Relaxed point defects in BaTa2As2O11 (R32)

Each is one defect in a periodic cell, named by the atoms that it adds and removes. Nearby atoms may have rearranged, and its site needn't be the most stable one. Unless it was free, the lattice is the bulk crystal's, which may come from another functional.

One O vacancy (As8Ba4O43Ta8), relaxed in PBEsol:
63
Lattice="10.531 0 0 -15.7965 9.1201 0 5.2655 -3.04 9.7356" pbc="T T T"
Ba -2.461 4.645 0.002
Ba -8.058 4.667 0.002
Ba -10.543 8.928 0.002
O -0.012 3.031 0.315
O -13.166 7.615 0.315
O -7.884 7.594 0.315
As -5.266 3.04 1.716
As 0.022 3.031 1.984
As -7.902 7.623 1.984
As -2.651 7.586 1.984
O 9.019 -0.326 2.506
O 0.473 1.473 2.506
O 5.618 1.496 2.51
O 3.752 3.507 2.51
O -4.105 4.117 2.51
O 1.137 4.218 2.476
O -2.181 6.026 2.476
O -9.487 7.996 2.476
O -4.227 7.974 2.506
O 3.737 -0.391 2.55
O -1.53 3.431 2.55
O -7.472 6.079 2.55
Ta 5.271 0.058 3.822
Ta -2.686 4.536 3.822
Ta 2.68 4.526 3.822
Ta 0 0 3.854
O 6.885 0.332 4.801
O 2.11 2.991 4.801
O -3.73 5.797 4.801
O 4.831 -1.493 4.916
O 9.961 -1.505 4.866
O 1.588 0.259 4.866
O -1.018 1.246 4.866
O 4.221 1.199 4.915
O -3.149 3.056 4.915
O -6.337 4.865 4.915
O -1.122 4.93 4.916
O -8.974 5.683 4.916
Ta 2.611 1.511 5.872
Ta 7.917 1.506 5.872
Ta -10.531 6.08 5.896
Ta -5.262 6.103 5.872
O 11.616 -1.91 7.183
O 8.335 0.015 7.183
O 6.368 1.84 7.2
O 1.111 1.895 7.183
O 3.675 2.685 7.2
O -4.778 4.594 7.2
O 3.063 0.079 7.267
O -1.6 2.613 7.267
O -6.729 6.427 7.267
O 6.377 -1.987 7.352
O 0.357 4.591 7.352
O -1.468 6.516 7.352
As -5.266 3.04 7.686
As 2.611 -1.475 7.811
As 7.948 -1.524 7.811
As -0.029 2.999 7.811
O -5.266 3.04 9.365
O 2.443 -1.408 9.47
O 8.09 -1.412 9.47
O -0.002 2.82 9.47
Ba 5.266 -3.04 9.734
